Relaxed point defects in Nb5N6 (P63/mcm)

Each is one defect in a periodic cell, named by the atoms that it adds and removes. Nearby atoms may have rearranged, and its site needn't be the most stable one. Unless it was free, the lattice is the bulk crystal's, which may come from another functional.

One interstitial Co atom (CoN36Nb30, net moment 1.6 μB), relaxed in r2SCAN with the lattice free:
67
Lattice="7.8134 4.5035 0.0154 -0.0065 9.0183 0.0154 0.0103 0.0178 10.4587" pbc="T T T"
Nb 2.619 1.509 0.006
Nb 0.014 3.013 0.006
N 0.896 1.534 1.269
N 3.504 2.967 1.285
N 0.834 4.509 1.285
N 6.04 4.501 1.275
N 3.481 6.009 1.287
N 0.894 7.472 1.275
N 6.104 7.476 1.288
N 3.439 9.014 1.288
N 6.099 10.545 1.286
Nb 1.763 3.035 2.609
Nb 4.304 4.492 2.602
Nb 1.755 5.964 2.602
Nb 6.97 5.967 2.597
Nb 4.366 7.543 2.619
Nb 1.699 9.01 2.597
Nb 6.903 9.009 2.636
Nb 4.367 10.474 2.636
Nb 6.968 12.05 2.596
N 0.89 1.523 3.945
N 3.47 5.992 3.893
N 3.505 2.963 3.96
N 0.83 4.508 3.96
N 6.059 4.511 3.959
N 0.894 7.493 3.959
N 6.114 7.459 3.962
N 3.419 9.015 3.962
N 6.107 10.559 3.964
Nb 0.016 6.021 5.212
Nb 5.082 6.103 5.242
Nb 2.761 7.443 5.242
Co 0.012 9.03 5.242
Nb 5.216 12.033 5.227
Nb 0.013 3.022 5.256
Nb 2.62 10.531 5.271
N 1.736 2.987 6.519
N 4.424 4.531 6.521
N 1.728 6.088 6.521
N 6.949 6.053 6.524
N 1.784 9.035 6.525
N 7.013 9.039 6.523
N 4.338 10.583 6.523
N 6.953 12.023 6.539
N 4.372 7.554 6.59
Nb 3.476 3.073 7.847
Nb 0.94 4.537 7.847
Nb 0.875 1.497 7.887
Nb 6.144 4.536 7.886
Nb 3.477 6.003 7.864
Nb 0.873 7.58 7.886
Nb 6.088 7.582 7.881
Nb 3.539 9.054 7.881
Nb 6.08 10.511 7.874
N 1.744 3.001 9.197
N 4.404 4.532 9.195
N 1.739 6.07 9.195
N 6.949 6.074 9.208
N 4.362 7.537 9.196
N 1.803 9.045 9.208
N 7.009 9.038 9.198
N 4.339 10.579 9.198
N 6.946 12.013 9.214
Nb 0.016 6.03 10.461
Nb 5.193 6.051 10.471
Nb 2.661 7.513 10.471
Nb 5.224 12.038 10.477
